Relaxed surfaces of PbHf3Si4O16 (P-4m2)

Miller indices refer to the conventional cell with roughly a = 6.6 Å, c = 6.0 Å. A slab's termination, or an adsorbate's site, needn't be the most stable one. Unless it was free, the lattice is the bulk crystal's, which may come from another functional.

A (100) slab (6 Hf, 32 O, 2 Pb and 8 Si atoms), relaxed in r2SCAN+rVV10 with the first 20 atoms held:
48
Lattice="6.0126 0 0 0 6.5963 0 0 0 27.3543" pbc="T T F"
Pb 0 0 12.012
Si 3.006 0 12.012
O 4.046 1.246 12.012
O 0.393 2.121 12.012
Si 1.518 3.298 12.012
Hf 4.499 3.298 12.012
O 0.393 4.476 12.012
O 4.046 5.35 12.012
O 2.583 3.298 13.232
O 1.967 0 13.258
O 5.62 0 14.132
O 4.925 3.298 14.096
Hf 1.513 0 15.31
Si 4.495 0 15.31
O 3.43 1.221 15.31
O 1.088 2.085 15.31
Si 0 3.298 15.31
Hf 3.006 3.298 15.31
O 1.088 4.512 15.31
O 3.43 5.375 15.31
O 5.77 0 7.531
O 4.778 3.298 7.562
Si 4.543 0 8.571
O 3.399 1.189 8.572
O 1.13 2.112 8.61
Si 5.991 3.298 8.62
O 1.13 4.485 8.61
O 3.399 5.408 8.572
Hf 1.449 0 8.755
Hf 3.091 3.298 8.773
O 5.579 0 9.89
O 4.976 3.298 9.952
O 1.956 0 10.76
O 2.604 3.298 10.796
O 5.622 0 16.495
O 4.909 3.298 16.521
O 2.047 0 17.334
O 2.529 3.298 17.371
Hf 4.444 3.298 18.542
Pb 0.066 0 18.613
Si 2.983 0 18.683
O 4.096 1.216 18.717
O 0.36 2.158 18.749
Si 1.562 3.298 18.72
O 0.36 4.438 18.749
O 4.096 5.381 18.717
O 1.836 0 19.834
O 2.764 3.298 19.777

A (332) slab (24 Hf, 128 O, 8 Pb and 32 Si atoms), relaxed in r2SCAN+rVV10:
192
Lattice="9.3286 0 0 0 20.3073 0 0 0 25.2778" pbc="T T F"
O 3.87 1.802 7.313
O 6.087 3.963 7.425
O 2.817 7.114 7.395
O 0.841 8.884 7.416
O 3.816 12.106 7.5
O 3.181 17.142 7.452
O 5.964 14.039 7.577
O 0.993 19.129 7.564
O 0.58 12.715 7.664
O 0.657 2.411 7.831
O 6.376 7.487 7.79
O 6.34 17.672 7.792
Pb 0.083 10.701 7.881
Si 4.474 0.546 8.009
Hf 0.133 0.464 8.145
Hf 6.961 5.553 8.131
O 3.815 9.368 8.118
Si 4.387 10.796 8.104
Hf 6.827 15.695 8.113
Si 2.583 15.865 8.09
O 3.866 19.451 8.119
O 3.205 4.421 8.157
O 3.1 14.428 8.22
Si 2.753 5.899 8.414
O 8.469 14.69 8.748
Pb 4.738 3.198 8.844
O 5.721 0.976 8.888
O 8.529 4.516 8.871
Hf 2.165 8.392 8.914
O 7.771 9.659 8.866
O 1.318 16.425 8.886
O 7.848 19.747 8.852
O 5.617 11.286 8.988
Hf 4.707 13.408 9.018
Hf 2.284 18.496 8.972
Si 0.031 3.132 9.147
O 1.29 6.162 9.051
Si 7.003 8.228 9.09
Si 9.285 13.321 9.072
Si 6.99 18.375 9.105
O 1.526 10.413 9.406
O 1.511 0.257 9.504
O 8.406 12.031 9.526
O 5.515 15.49 9.535
O 7.859 17.043 9.524
O 8.463 1.823 9.616
O 5.725 5.263 9.61
O 7.909 6.954 9.586
O 3.611 6.736 9.743
O 3.307 2.144 10.249
O 6.085 8.859 10.312
O 3.301 12.21 10.323
O 0.917 13.836 10.301
O 3.693 17.31 10.305
O 0.917 3.711 10.407
O 6.1 18.94 10.364
Si 2.506 0.807 10.649
Hf 6.952 0.75 10.585
O 6.108 2.789 10.623
Si 4.599 5.783 10.626
Hf 0.033 5.867 10.612
Hf 6.989 10.939 10.565
O 6.113 13.049 10.65
Pb 0.05 16.002 10.59
O 0.927 18.173 10.644
O 0.889 7.993 10.662
Si 2.428 10.895 10.655
Si 4.551 16.018 10.724
O 3.208 9.458 10.786
O 3.309 19.744 10.84
O 3.756 14.631 10.902
O 3.785 4.491 11.037
O 7.795 4.809 11.588
O 8.468 9.895 11.648
O 8.472 20.007 11.604
O 7.807 14.992 11.664
O 5.352 6.535 11.839
O 1.656 1.398 11.89
Si 6.928 3.461 11.872
Si 0.025 8.548 11.916
O 1.552 11.461 11.891
Hf 2.348 13.544 11.921
Si 6.97 13.611 11.903
O 5.431 16.61 11.947
Si 0.044 18.676 11.899
Hf 4.656 18.675 11.946
Hf 2.352 3.468 11.967
Pb 4.694 8.589 12.016
O 5.521 0.44 12.084
O 5.563 10.67 12.097
O 1.498 15.631 12.106
O 7.721 2.079 12.245
O 1.407 5.506 12.16
O 8.521 7.182 12.235
O 7.818 12.258 12.218
O 8.497 17.36 12.258
O 3.856 2.412 13.043
O 3.056 7.515 13.032
O 3.833 12.542 13.02
O 6.072 4.088 13.117
O 3.154 17.643 13.06
O 0.856 9.154 13.194
O 6.162 14.27 13.172
O 0.899 19.231 13.181
Pb 0.03 1.005 13.262
Hf 7.016 6.126 13.311
Hf 9.32 11.227 13.331
O 0.767 13.291 13.331
Si 4.69 1.046 13.362
O 0.688 3.059 13.438
Si 2.264 6.133 13.406
O 6.32 8.197 13.388
Si 4.708 11.225 13.379
Si 2.306 16.291 13.375
Hf 7.013 16.357 13.357
O 6.216 18.441 13.387
O 3.143 14.909 13.613
O 3.803 20.006 13.63
O 3.131 4.785 13.69
O 3.807 9.895 13.674
O 8.449 5.103 14.241
O 7.974 10.157 14.437
O 8.421 15.271 14.376
O 7.872 0.136 14.492
O 5.553 1.601 14.616
Si 7.171 8.788 14.628
O 5.591 11.728 14.634
Si 9.215 13.884 14.553
O 1.449 16.852 14.628
Si 7.093 19.006 14.623
Hf 4.698 3.727 14.666
Si 9.263 3.811 14.652
O 1.444 6.805 14.655
Hf 2.287 8.844 14.693
Pb 4.715 13.9 14.688
Hf 2.325 18.962 14.713
O 5.581 5.884 14.871
O 1.436 10.961 14.914
O 1.421 0.735 14.965
O 7.971 7.45 15.029
O 8.357 12.591 14.972
O 5.582 16.065 14.977
O 7.965 17.692 14.955
O 8.276 2.858 15.534
O 3.245 2.64 15.692
O 1.061 4.331 15.668
O 3.798 7.771 15.662
O 0.851 14.412 15.743
O 6.175 9.337 15.774
O 3.195 12.859 15.754
O 3.741 17.87 15.752
O 6.19 19.488 15.872
Si 4.695 6.462 16.131
Si 2.339 1.366 16.188
O 5.955 3.432 16.227
Si 2.326 11.526 16.173
Si 4.621 16.58 16.205
Hf 6.948 11.406 16.306
Hf 0.042 16.493 16.26
O 0.953 18.616 16.29
Hf 6.829 1.202 16.364
O 3.864 5.078 16.407
Pb 0.073 6.396 16.434
O 1.057 8.618 16.39
O 3.184 10.155 16.425
O 5.982 13.477 16.392
O 3.107 20.242 16.412
O 3.805 15.211 16.53
Si 7.418 3.695 16.864
Hf 2.297 4.041 17.147
O 7.869 5.173 17.121
Hf 4.798 9.13 17.132
O 7.765 15.473 17.058
O 8.479 0.226 17.16
O 8.531 10.45 17.159
Si 7.248 14.036 17.188
Hf 2.162 14.206 17.165
Si 9.051 19.105 17.173
Si 9.139 9.048 17.268
O 5.321 7.183 17.447
Pb 4.747 19.201 17.397
O 1.712 2.107 17.488
O 1.676 12.229 17.486
O 5.244 17.186 17.614
O 5.657 10.772 17.714
O 1.3 15.862 17.701
O 7.846 12.76 17.826
O 8.48 17.795 17.778
O 5.505 0.71 17.861
O 7.481 2.48 17.882
O 1.423 5.631 17.853
O 8.535 7.792 17.965

A (110) slab (9 Hf, 48 O, 3 Pb and 12 Si atoms), relaxed in r2SCAN+rVV10 with the first 24 atoms held:
72
Lattice="6.0126 0 0 0 9.3286 0 0 0 28.4054" pbc="T T F"
O 5.62 1.5 12.195
O 3.43 3.195 12.164
O 2.583 6.133 12.164
O 0.393 7.829 12.195
Hf 1.513 2.332 13.028
Si 4.495 2.332 13.028
Si 1.518 6.996 13.028
Hf 4.499 6.996 13.028
O 3.43 1.469 13.891
O 5.62 3.165 13.86
O 0.393 6.164 13.86
O 2.583 7.86 13.891
O 1.088 0.858 14.502
O 1.967 3.783 14.478
O 4.046 5.546 14.478
O 4.925 8.471 14.502
Si 0 0 15.36
Hf 3.006 0 15.36
Pb 0 4.664 15.36
Si 3.006 4.664 15.36
O 4.925 0.858 16.218
O 4.046 3.783 16.241
O 1.967 5.546 16.241
O 1.088 8.471 16.218
O 2.822 1.809 7.4
O 0.198 3.031 7.447
O 5.815 6.298 7.447
O 3.19 7.52 7.4
Si 1.513 2.393 8.196
Si 4.5 6.936 8.196
Hf 4.512 2.372 8.46
Hf 1.5 6.957 8.46
O 0.449 1.397 9.07
O 5.564 7.932 9.07
O 2.485 3.314 9.199
O 3.528 6.014 9.199
O 4.033 0.912 9.807
O 1.979 8.416 9.807
O 4.93 3.78 9.885
O 1.082 5.549 9.885
Pb 0 0 10.663
Si 3.006 0 10.685
Si 0 4.664 10.733
Hf 3.006 4.664 10.704
O 1.968 0.88 11.562
O 1.084 3.812 11.579
O 4.928 5.517 11.579
O 4.045 8.448 11.562
O 2.582 1.46 16.821
O 0.394 3.14 16.846
O 5.618 6.189 16.846
O 3.431 7.869 16.821
Si 1.511 2.311 17.682
Hf 4.503 2.318 17.695
Hf 1.509 7.011 17.695
Si 4.501 7.018 17.682
O 0.41 1.451 18.523
O 2.585 3.218 18.506
O 3.428 6.111 18.506
O 5.602 7.878 18.523
O 3.937 0.995 19.212
O 5.008 3.698 19.189
O 1.004 5.63 19.189
O 2.075 8.334 19.212
Hf 3.006 4.664 19.886
Pb 0 0 20.061
Si 3.006 0 20.129
Si 0 4.664 20.131
O 1.311 4.046 20.911
O 4.701 5.283 20.911
O 1.769 0.635 21.044
O 4.244 8.694 21.044

A (210) slab (12 Hf, 64 O, 4 Pb and 16 Si atoms), relaxed in r2SCAN+rVV10 with the first 56 atoms held:
96
Lattice="6.0126 0 0 0 14.7499 0 0 0 30.475" pbc="T T F"
O 2.583 8.304 11.948
O 4.925 0.932 11.954
O 3.43 3.333 12.111
O 4.046 10.685 12.122
O 1.088 2.56 12.497
O 0.393 9.903 12.513
O 5.62 4.952 12.618
O 1.967 12.357 12.68
Si 0 1.475 13.04
Hf 3.006 1.475 13.04
Si 1.518 8.85 13.04
Hf 4.499 8.85 13.04
O 1.967 5.343 13.4
O 5.62 12.748 13.462
O 1.088 0.39 13.582
O 0.393 7.797 13.566
O 4.046 7.015 13.957
O 3.43 14.367 13.969
O 4.925 2.018 14.125
O 2.583 9.396 14.132
Pb 0 5.9 14.515
Si 3.006 5.9 14.515
Hf 1.513 13.275 14.515
Si 4.495 13.275 14.515
O 2.583 2.404 14.898
O 4.925 9.782 14.904
O 4.046 4.785 15.072
O 3.43 12.183 15.061
O 1.088 11.41 15.447
O 0.393 4.003 15.463
O 1.967 6.457 15.63
O 5.62 13.801 15.568
Si 1.518 2.95 15.99
Hf 4.499 2.95 15.99
Si 0 10.325 15.99
Hf 3.006 10.325 15.99
O 1.967 14.192 16.35
O 5.62 6.848 16.412
O 0.393 1.897 16.516
O 1.088 9.24 16.532
O 4.046 1.115 16.907
O 3.43 8.467 16.919
O 2.583 3.496 17.082
O 4.925 10.868 17.075
Pb 0 0 17.465
Si 3.006 0 17.465
Hf 1.513 7.375 17.465
Si 4.495 7.375 17.465
O 2.583 11.254 17.848
O 4.925 3.882 17.854
O 3.43 6.283 18.011
O 4.046 13.635 18.022
O 1.088 5.51 18.397
O 0.393 12.853 18.413
O 5.62 7.902 18.518
O 1.967 0.557 18.58
O 1.784 2.692 7.431
O 4.256 3.882 7.836
Si 3.01 3.005 8.503
Pb 0.016 2.987 8.607
O 2.716 14.21 9.047
O 3.954 1.813 9.144
O 0.345 1.011 9.419
O 2.033 3.616 9.693
Si 1.52 14.722 9.979
Hf 4.385 0.046 10.14
O 0.304 13.701 10.438
O 5.658 4.062 10.468
O 1.799 11.256 10.458
O 4.064 12.815 10.926
O 3.301 5.498 11.07
O 2.494 0.538 11.207
Si 4.46 4.507 11.535
Si 2.941 11.745 11.51
Hf 1.602 4.374 11.592
Pb 0.033 11.833 11.557
Hf 3.059 4.386 18.885
Hf 4.59 11.839 18.908
Si 5.948 4.497 19.015
Si 1.47 11.703 18.963
O 5.53 1.007 19.33
O 0.293 10.725 19.431
O 1.089 3.453 19.578
O 3.344 2.61 20.014
O 4.74 4.965 19.972
O 2.629 12.196 20.045
Hf 1.379 1.483 20.36
Si 4.503 1.564 20.526
O 4.977 12.651 20.792
O 3.36 0.484 21.063
O 0.994 14.43 21.341
O 5.71 2.043 21.466
Hf 3 13.324 21.749
Si 6.001 13.245 21.998
O 1.31 12.441 22.56
O 4.684 13.569 22.933
